Relaxed surfaces of MoO3 (I-42d)

Miller indices refer to the conventional cell with roughly a = 7.2 Å, c = 10.8 Å. A slab's termination, or an adsorbate's site, needn't be the most stable one. Unless it was free, the lattice is the bulk crystal's, which may come from another functional.

A (110) slab (16 Mo and 48 O atoms), relaxed in r2SCAN+U with the first 24 atoms held:
64
Lattice="10.0945 0 0 0 10.645 0 0 0 24.8641" pbc="T T F"
O 2.618 2.631 9.257
O 7.666 7.954 9.257
Mo 1.522 1.331 9.657
Mo 6.569 6.653 9.657
Mo 4.045 3.992 10.177
Mo 9.093 9.314 10.177
O 5.142 5.292 10.577
O 0.095 10.615 10.577
O 0.602 2.691 11.084
O 5.649 8.014 11.084
O 2.524 0.811 11.179
O 2.524 4.511 11.179
O 7.571 6.134 11.179
O 7.571 9.834 11.179
O 4.445 2.691 11.274
O 9.493 8.014 11.274
O 10 5.292 11.781
O 4.952 10.615 11.781
Mo 1.002 3.992 12.181
Mo 6.049 9.314 12.181
Mo 3.526 1.331 12.7
Mo 8.573 6.653 12.7
O 2.429 2.631 13.101
O 7.476 7.954 13.101
O 5.116 2.682 5.844
O 6.96 4.611 5.838
O 10.071 8.77 5.782
O 9.012 0.955 6.199
O 4.517 5.386 6.591
Mo 5.94 3.736 6.852
O 2.448 7.573 6.933
O 9.884 6.359 7
Mo 0.525 7.87 7.087
O 7.216 2.557 7.737
Mo 3.701 6.468 7.686
Mo 8.594 1.362 7.77
O 6.866 5.445 8.49
O 1.927 0.117 8.555
O 10.047 2.006 8.641
O 4.861 3.633 8.596
O 4.96 7.345 8.597
O 0.045 8.658 8.686
O 8.183 10.538 8.667
O 2.914 5.471 8.844
O 7.181 0.148 13.514
O 10.048 3.333 13.672
O 1.908 5.213 13.693
O 0.048 7.328 13.716
O 5.134 2.02 13.761
O 8.167 5.439 13.802
O 5.233 8.956 13.763
O 3.227 0.124 13.867
Mo 1.501 6.685 14.588
O 2.882 7.876 14.618
Mo 6.393 1.143 14.673
Mo 9.566 2.557 15.274
O 0.217 1.053 15.381
O 7.645 2.249 15.424
Mo 4.159 9.052 15.506
O 5.58 0.061 15.769
O 1.084 6.282 16.161
O 4.981 7.998 16.514
O 3.138 9.93 16.517
O 0.009 3.473 16.574

A (110) slab (16 Mo and 48 O atoms), relaxed in r2SCAN+U with the first 20 atoms held:
64
Lattice="10.0945 0 0 0 10.645 0 0 0 24.8641" pbc="T T F"
O 0.009 3.473 5.786
O 4.981 7.998 5.845
O 3.138 9.93 5.843
O 1.084 6.282 6.199
O 5.58 0.061 6.591
O 7.645 2.249 6.935
Mo 4.159 9.052 6.853
O 0.217 1.053 6.979
Mo 9.566 2.557 7.085
Mo 6.393 1.143 7.687
O 2.882 7.876 7.742
Mo 1.501 6.685 7.772
O 3.227 0.124 8.493
O 5.134 2.02 8.599
O 8.167 5.439 8.558
O 0.048 7.328 8.644
O 5.233 8.956 8.596
O 10.048 3.333 8.688
O 1.908 5.213 8.667
O 7.181 0.148 8.846
O 2.418 2.603 9.278
O 7.559 7.958 9.402
Mo 3.488 1.289 9.72
Mo 8.651 6.601 9.663
Mo 6.058 9.319 10.146
Mo 1.033 3.96 10.213
O 10.01 5.326 10.535
O 5.018 0.034 10.562
O 2.488 0.713 11.141
O 4.484 2.663 11.11
O 2.493 4.479 11.141
O 5.6 8.016 11.222
O 0.546 2.687 11.276
O 7.586 6.06 11.253
O 9.513 8.033 11.281
O 7.59 9.862 11.261
O 5.04 5.361 11.799
O 0.081 10.606 12.021
Mo 4.076 3.931 12.249
Mo 8.985 9.32 12.306
Mo 6.525 6.621 12.604
Mo 1.557 1.215 12.796
O 2.602 2.609 13.019
O 7.52 7.979 13.12
O 2.913 5.338 13.535
O 4.94 3.565 13.746
O 4.821 7.358 13.692
O 8.043 0.047 13.761
O 2.193 0.052 13.822
O 0.105 1.874 13.909
O 6.75 5.477 13.874
O 9.926 8.733 13.938
Mo 3.651 6.447 14.636
Mo 8.608 1.417 14.696
O 7.406 2.79 14.682
O 9.834 6.137 15.154
Mo 0.392 7.681 15.335
O 2.334 7.482 15.385
Mo 6.099 3.952 15.552
O 4.584 5.448 15.737
O 8.887 0.915 16.272
O 5.296 2.854 16.53
O 7.093 4.813 16.596
O 9.943 8.302 16.798

A (110) slab with H added as an adsorbate (1 H, 16 Mo and 48 O atoms, net moment 1 μB), relaxed in r2SCAN+U with the first 20 atoms held:
65
Lattice="10.0945 0 0 0 10.645 0 0 0 24.8641" pbc="T T F"
O 5.116 2.682 5.848
O 6.96 4.611 5.842
O 10.071 8.77 5.786
O 9.012 0.955 6.203
O 4.517 5.386 6.596
Mo 5.94 3.736 6.856
O 2.448 7.573 6.938
O 9.884 6.359 7.004
Mo 0.525 7.87 7.092
O 7.216 2.557 7.741
Mo 3.701 6.468 7.69
Mo 8.594 1.362 7.774
O 6.866 5.445 8.495
O 1.927 0.117 8.56
O 10.047 2.006 8.645
O 4.861 3.633 8.6
O 4.96 7.345 8.601
O 0.045 8.658 8.69
O 8.183 10.538 8.671
O 2.914 5.471 8.848
O 7.671 7.929 9.282
O 2.542 2.644 9.383
Mo 1.452 1.291 9.658
Mo 6.613 6.604 9.728
Mo 4.029 4.006 10.151
Mo 9.074 9.284 10.211
O 0.092 0.004 10.536
O 5.066 5.37 10.561
O 7.617 6.021 11.141
O 5.619 7.972 11.122
O 7.609 9.797 11.147
O 2.543 0.758 11.24
O 0.597 2.695 11.247
O 4.519 2.69 11.218
O 2.52 4.514 11.285
O 9.56 8.017 11.281
O 5.08 0.015 11.785
O 10.037 5.309 12.008
Mo 6.045 9.245 12.244
Mo 1.079 3.961 12.322
Mo 3.612 1.336 12.574
Mo 8.571 6.524 12.786
O 7.503 7.907 13.013
O 2.581 2.646 13.13
O 7.22 10.62 13.533
O 5.348 2.048 13.665
O 3.406 0.173 13.838
O 0.068 3.298 13.825
O 7.951 5.367 13.827
O 5.18 8.894 13.768
O 1.988 5.296 13.854
O 10.016 7.221 13.912
Mo 6.507 1.117 14.616
O 2.757 8.093 14.594
Mo 1.506 6.756 14.696
O 0.648 0.807 15.313
O 7.884 2.053 15.371
Mo 9.829 2.412 15.431
Mo 3.999 9.321 15.47
O 5.511 0.154 15.719
H 1.423 0.457 15.816
O 1.243 6.39 16.313
O 2.85 10.206 16.379
O 0.02 3.516 16.649
O 4.727 8.293 16.571

A (110) slab with H added as an adsorbate (1 H, 16 Mo and 48 O atoms, net moment 1 μB), relaxed in r2SCAN+U with the first 20 atoms held:
65
Lattice="10.0945 0 0 0 10.645 0 0 0 24.8641" pbc="T T F"
O 0.009 3.473 5.786
O 4.981 7.998 5.845
O 3.138 9.93 5.843
O 1.084 6.282 6.199
O 5.58 0.061 6.591
O 7.645 2.249 6.935
Mo 4.159 9.052 6.853
O 0.217 1.053 6.979
Mo 9.566 2.557 7.085
Mo 6.393 1.143 7.687
O 2.882 7.876 7.742
Mo 1.501 6.685 7.772
O 3.227 0.124 8.493
O 5.134 2.02 8.599
O 8.167 5.439 8.558
O 0.048 7.328 8.644
O 5.233 8.956 8.596
O 10.048 3.333 8.688
O 1.908 5.213 8.667
O 7.181 0.148 8.846
O 2.415 2.599 9.286
O 7.543 7.957 9.383
Mo 3.485 1.283 9.723
Mo 8.645 6.614 9.654
Mo 1.018 3.961 10.211
Mo 6.064 9.328 10.154
O 9.996 5.323 10.538
O 5.017 0.041 10.561
O 2.478 0.696 11.14
O 4.474 2.65 11.121
O 2.483 4.472 11.143
O 7.547 6.075 11.239
O 5.568 8.008 11.215
O 9.491 8.01 11.246
O 0.53 2.691 11.275
O 7.571 9.831 11.274
O 4.997 5.34 11.794
O 0.051 10.626 12.014
Mo 4.043 3.915 12.251
Mo 9.011 9.275 12.327
Mo 6.477 6.654 12.565
Mo 1.527 1.193 12.778
O 2.581 2.589 13.011
O 7.495 7.974 13.13
O 2.871 5.29 13.539
O 4.733 7.371 13.668
O 2.151 0.041 13.822
O 4.917 3.565 13.771
O 6.683 5.494 13.833
O 10.018 8.611 13.828
O 8.096 10.615 13.845
O 0.079 1.888 13.911
O 7.341 2.768 14.59
Mo 3.583 6.436 14.619
Mo 8.588 1.426 14.689
O 9.432 6.118 15.312
O 2.198 7.364 15.375
Mo 0.255 7.716 15.43
Mo 6.103 4 15.463
O 4.587 5.475 15.718
H 8.652 5.756 15.808
O 8.85 1.054 16.304
O 7.261 4.887 16.364
O 5.381 2.978 16.575
O 10.063 8.809 16.658

A (110) slab with H added as an adsorbate (1 H, 16 Mo and 48 O atoms, net moment 1 μB), relaxed in r2SCAN+U with the first 20 atoms held:
65
Lattice="10.0945 0 0 0 10.645 0 0 0 24.8641" pbc="T T F"
O 0.009 3.473 5.786
O 4.981 7.998 5.845
O 3.138 9.93 5.843
O 1.084 6.282 6.199
O 5.58 0.061 6.591
O 7.645 2.249 6.935
Mo 4.159 9.052 6.853
O 0.217 1.053 6.979
Mo 9.566 2.557 7.085
Mo 6.393 1.143 7.687
O 2.882 7.876 7.742
Mo 1.501 6.685 7.772
O 3.227 0.124 8.493
O 5.134 2.02 8.599
O 8.167 5.439 8.558
O 0.048 7.328 8.644
O 5.233 8.956 8.596
O 10.048 3.333 8.688
O 1.908 5.213 8.667
O 7.181 0.148 8.846
O 2.418 2.598 9.289
O 7.559 7.961 9.392
Mo 3.491 1.285 9.724
Mo 8.65 6.603 9.66
Mo 6.059 9.321 10.142
Mo 1.034 3.958 10.222
O 10.005 5.322 10.539
O 5.018 0.036 10.561
O 2.488 0.699 11.149
O 4.473 2.649 11.134
O 2.487 4.467 11.159
O 7.565 6.073 11.237
O 5.583 8.011 11.205
O 7.586 9.856 11.25
O 0.547 2.677 11.28
O 9.511 8.023 11.287
O 5.027 5.34 11.802
O 0.079 10.591 12.025
Mo 4.076 3.915 12.282
Mo 8.976 9.309 12.309
Mo 6.499 6.638 12.582
Mo 1.555 1.193 12.794
O 2.611 2.574 13.042
O 7.489 7.995 13.105
O 2.908 5.293 13.572
O 8.003 0.08 13.724
O 4.807 7.346 13.66
O 2.145 0.017 13.843
O 4.96 3.562 13.774
O 6.759 5.491 13.847
O 0.102 1.871 13.898
O 9.841 8.736 13.97
O 7.416 2.847 14.597
Mo 3.669 6.42 14.647
Mo 8.582 1.445 14.652
O 2.432 7.487 15.404
Mo 6.183 4.037 15.534
Mo 0.528 8.08 15.511
O 10.059 6.287 15.708
O 4.675 5.466 15.751
H 9.137 6.083 15.936
O 8.817 0.954 16.24
O 7.315 4.909 16.446
O 5.485 2.957 16.608
O 0.248 8.872 16.951

A (110) slab with H added as an adsorbate (1 H, 16 Mo and 48 O atoms, net moment 1 μB), relaxed in r2SCAN+U with the first 20 atoms held:
65
Lattice="10.0945 0 0 0 10.645 0 0 0 24.8641" pbc="T T F"
O 0.009 3.473 5.786
O 4.981 7.998 5.845
O 3.138 9.93 5.843
O 1.084 6.282 6.199
O 5.58 0.061 6.591
O 7.645 2.249 6.935
Mo 4.159 9.052 6.853
O 0.217 1.053 6.979
Mo 9.566 2.557 7.085
Mo 6.393 1.143 7.687
O 2.882 7.876 7.742
Mo 1.501 6.685 7.772
O 3.227 0.124 8.493
O 5.134 2.02 8.599
O 8.167 5.439 8.558
O 0.048 7.328 8.644
O 5.233 8.956 8.596
O 10.048 3.333 8.688
O 1.908 5.213 8.667
O 7.181 0.148 8.846
O 2.41 2.604 9.275
O 7.56 7.961 9.402
Mo 3.482 1.293 9.719
Mo 8.655 6.602 9.66
Mo 6.059 9.32 10.143
Mo 1.03 3.959 10.22
O 10.003 5.327 10.537
O 5.019 0.03 10.563
O 2.486 0.713 11.138
O 4.484 2.66 11.097
O 2.486 4.479 11.145
O 7.571 6.064 11.242
O 5.603 8.013 11.226
O 0.544 2.684 11.283
O 9.504 8.031 11.287
O 7.587 9.863 11.264
O 5.028 5.37 11.791
O 0.086 10.6 12.025
Mo 4.087 3.922 12.25
Mo 8.983 9.324 12.31
Mo 6.508 6.624 12.584
Mo 1.565 1.212 12.805
O 2.619 2.601 13.02
O 7.502 7.971 13.117
O 2.923 5.303 13.558
O 4.983 3.561 13.715
O 4.813 7.338 13.707
O 2.215 0.041 13.814
O 8.04 0.032 13.765
O 0.128 1.855 13.928
O 6.756 5.455 13.854
O 9.916 8.721 13.941
Mo 8.631 1.379 14.726
Mo 3.642 6.428 14.657
O 7.447 2.738 14.769
O 9.841 6.086 15.07
Mo 0.372 7.634 15.313
O 2.312 7.466 15.388
Mo 6.216 4.137 15.479
O 4.563 5.462 15.793
O 8.917 0.846 16.296
O 5.287 2.855 16.519
O 7.208 4.968 16.521
H 5.672 1.978 16.624
O 9.89 8.199 16.788

A (110) slab with H added as an adsorbate (1 H, 16 Mo and 48 O atoms, net moment 1 μB), relaxed in r2SCAN+U with the first 20 atoms held:
65
Lattice="10.0945 0 0 0 10.645 0 0 0 24.8641" pbc="T T F"
O 5.116 2.682 5.848
O 6.96 4.611 5.842
O 10.071 8.77 5.786
O 9.012 0.955 6.203
O 4.517 5.386 6.596
Mo 5.94 3.736 6.856
O 2.448 7.573 6.938
O 9.884 6.359 7.004
Mo 0.525 7.87 7.092
O 7.216 2.557 7.741
Mo 3.701 6.468 7.69
Mo 8.594 1.362 7.774
O 6.866 5.445 8.495
O 1.927 0.117 8.56
O 10.047 2.006 8.645
O 4.861 3.633 8.6
O 4.96 7.345 8.601
O 0.045 8.658 8.69
O 8.183 10.538 8.671
O 2.914 5.471 8.848
O 7.677 7.933 9.27
O 2.527 2.646 9.407
Mo 1.44 1.28 9.663
Mo 6.616 6.614 9.723
Mo 4.035 3.997 10.145
Mo 9.063 9.281 10.22
O 0.087 0.007 10.536
O 5.065 5.357 10.564
O 7.608 6.036 11.137
O 5.609 7.982 11.097
O 7.611 9.804 11.149
O 2.522 0.741 11.242
O 4.49 2.692 11.236
O 0.592 2.709 11.294
O 2.508 4.543 11.273
O 9.548 8.008 11.285
O 5.058 0.045 11.786
O 10.003 5.279 12.019
Mo 6.01 9.248 12.243
Mo 1.11 4.008 12.313
Mo 3.583 1.304 12.585
Mo 8.536 6.539 12.811
O 7.47 7.919 13.021
O 2.578 2.638 13.119
O 7.174 10.636 13.557
O 5.272 2.007 13.727
O 5.123 8.892 13.714
O 2.036 5.339 13.781
O 7.889 5.365 13.819
O 3.336 0.127 13.853
O 0.16 3.393 13.94
O 9.97 7.181 13.923
Mo 6.446 1.095 14.668
Mo 1.465 6.705 14.735
O 2.626 8.082 14.734
O 0.248 0.775 15.105
Mo 9.708 2.323 15.321
O 7.766 2.135 15.402
Mo 3.865 9.457 15.463
O 5.541 0.099 15.805
O 1.149 6.202 16.307
O 4.722 8.094 16.467
O 2.882 10.283 16.518
O 0.179 2.912 16.792
H 5.511 8.347 16.961

A (110) slab with H added as an adsorbate (1 H, 16 Mo and 48 O atoms, net moment 1 μB), relaxed in r2SCAN+U with the first 20 atoms held:
65
Lattice="10.0945 0 0 0 10.645 0 0 0 24.8641" pbc="T T F"
O 5.116 2.682 5.848
O 6.96 4.611 5.842
O 10.071 8.77 5.786
O 9.012 0.955 6.203
O 4.517 5.386 6.596
Mo 5.94 3.736 6.856
O 2.448 7.573 6.938
O 9.884 6.359 7.004
Mo 0.525 7.87 7.092
O 7.216 2.557 7.741
Mo 3.701 6.468 7.69
Mo 8.594 1.362 7.774
O 6.866 5.445 8.495
O 1.927 0.117 8.56
O 10.047 2.006 8.645
O 4.861 3.633 8.6
O 4.96 7.345 8.601
O 0.045 8.658 8.69
O 8.183 10.538 8.671
O 2.914 5.471 8.848
O 7.68 7.931 9.27
O 2.524 2.652 9.401
Mo 1.445 1.281 9.665
Mo 6.615 6.613 9.723
Mo 4.034 4.001 10.141
Mo 9.064 9.273 10.217
O 0.082 0.001 10.534
O 5.061 5.365 10.56
O 7.606 6.029 11.137
O 5.617 7.982 11.09
O 2.521 0.751 11.243
O 4.495 2.704 11.227
O 7.597 9.792 11.151
O 0.592 2.708 11.294
O 2.497 4.549 11.274
O 9.544 8.008 11.292
O 5.056 0.026 11.791
O 9.99 5.267 12.045
Mo 6.02 9.247 12.237
Mo 1.114 4.002 12.318
Mo 3.58 1.312 12.601
Mo 8.515 6.515 12.821
O 7.458 7.905 13.027
O 2.564 2.649 13.127
O 7.162 10.624 13.562
O 5.28 2.022 13.7
O 5.105 8.853 13.719
O 3.345 0.141 13.838
O 2.007 5.326 13.796
O 7.85 5.342 13.816
O 0.139 3.346 13.941
O 9.933 7.161 13.957
Mo 6.443 1.109 14.66
Mo 1.444 6.707 14.741
O 2.602 8.084 14.701
O 0.385 0.848 15.357
O 7.794 2.113 15.406
Mo 9.72 2.372 15.389
Mo 4.063 9.226 15.457
O 5.514 0.148 15.786
H 1.987 10.53 16.118
O 1.193 6.218 16.326
O 4.8 8.137 16.47
O 2.855 10.267 16.465
O 0.093 3.152 16.8

A (110) slab with H added as an adsorbate (1 H, 16 Mo and 48 O atoms, net moment 1 μB), relaxed in r2SCAN+U with the first 20 atoms held:
65
Lattice="10.0945 0 0 0 10.645 0 0 0 24.8641" pbc="T T F"
O 5.116 2.682 5.848
O 6.96 4.611 5.842
O 10.071 8.77 5.786
O 9.012 0.955 6.203
O 4.517 5.386 6.596
Mo 5.94 3.736 6.856
O 2.448 7.573 6.938
O 9.884 6.359 7.004
Mo 0.525 7.87 7.092
O 7.216 2.557 7.741
Mo 3.701 6.468 7.69
Mo 8.594 1.362 7.774
O 6.866 5.445 8.495
O 1.927 0.117 8.56
O 10.047 2.006 8.645
O 4.861 3.633 8.6
O 4.96 7.345 8.601
O 0.045 8.658 8.69
O 8.183 10.538 8.671
O 2.914 5.471 8.848
O 7.679 7.93 9.271
O 2.524 2.652 9.399
Mo 1.447 1.282 9.665
Mo 6.615 6.612 9.724
Mo 4.034 4.001 10.141
Mo 9.064 9.275 10.217
O 0.081 0.001 10.534
O 5.062 5.365 10.561
O 7.607 6.028 11.137
O 5.618 7.982 11.091
O 2.521 0.75 11.24
O 4.495 2.703 11.227
O 7.598 9.794 11.151
O 0.591 2.707 11.293
O 2.497 4.548 11.274
O 9.543 8.01 11.291
O 5.057 0.026 11.792
O 9.992 5.268 12.041
Mo 6.021 9.247 12.237
Mo 1.113 4.001 12.317
Mo 3.578 1.309 12.6
Mo 8.517 6.514 12.82
O 7.458 7.903 13.026
O 2.563 2.646 13.126
O 7.164 10.621 13.566
O 5.278 2.016 13.699
O 5.104 8.853 13.718
O 3.339 0.137 13.836
O 2.008 5.323 13.795
O 7.856 5.341 13.818
O 0.136 3.349 13.937
O 9.935 7.163 13.951
Mo 6.442 1.105 14.661
Mo 1.447 6.707 14.737
O 2.608 8.08 14.692
O 7.787 2.114 15.406
Mo 9.707 2.418 15.411
O 0.412 0.916 15.452
Mo 4.065 9.22 15.456
O 5.509 0.144 15.785
H 1.98 10.509 16.128
O 1.198 6.224 16.325
O 4.805 8.129 16.463
O 2.851 10.248 16.469
O 0.026 3.261 16.802

A (110) slab (16 Mo and 48 O atoms), relaxed in r2SCAN+U with the first 20 atoms held:
64
Lattice="10.0945 0 0 0 10.645 0 0 0 24.8641" pbc="T T F"
O 5.116 2.682 5.848
O 6.96 4.611 5.842
O 10.071 8.77 5.786
O 9.012 0.955 6.203
O 4.517 5.386 6.596
Mo 5.94 3.736 6.856
O 2.448 7.573 6.938
O 9.884 6.359 7.004
Mo 0.525 7.87 7.092
O 7.216 2.557 7.741
Mo 3.701 6.468 7.69
Mo 8.594 1.362 7.774
O 6.866 5.445 8.495
O 1.927 0.117 8.56
O 10.047 2.006 8.645
O 4.861 3.633 8.6
O 4.96 7.345 8.601
O 0.045 8.658 8.69
O 8.183 10.538 8.671
O 2.914 5.471 8.848
O 7.669 7.932 9.275
O 2.527 2.645 9.403
Mo 1.445 1.279 9.667
Mo 6.609 6.609 9.725
Mo 4.035 3.997 10.145
Mo 9.06 9.282 10.213
O 0.078 0.006 10.533
O 5.066 5.363 10.563
O 7.607 6.035 11.142
O 5.61 7.985 11.113
O 7.6 9.803 11.147
O 4.49 2.697 11.228
O 2.505 0.741 11.254
O 0.575 2.713 11.283
O 2.503 4.542 11.268
O 9.546 8.013 11.281
O 5.039 0.033 11.791
O 10.009 5.29 12.016
Mo 6.017 9.26 12.243
Mo 1.104 4.003 12.304
Mo 3.566 1.305 12.609
Mo 8.541 6.541 12.803
O 7.484 7.925 13.021
O 2.556 2.651 13.121
O 7.18 0.025 13.529
O 5.266 2.038 13.689
O 5.16 8.897 13.746
O 2.046 5.368 13.766
O 7.906 5.374 13.826
O 3.345 0.158 13.876
O 0.158 3.42 13.937
O 9.99 7.2 13.914
Mo 6.441 1.129 14.633
Mo 1.489 6.742 14.7
O 2.696 8.111 14.677
O 0.252 0.822 15.15
Mo 9.696 2.367 15.333
O 7.753 2.168 15.384
Mo 4.004 9.272 15.549
O 5.515 0.129 15.737
O 1.214 6.246 16.278
O 4.806 8.173 16.526
O 3.009 10.132 16.593
O 0.147 2.987 16.796
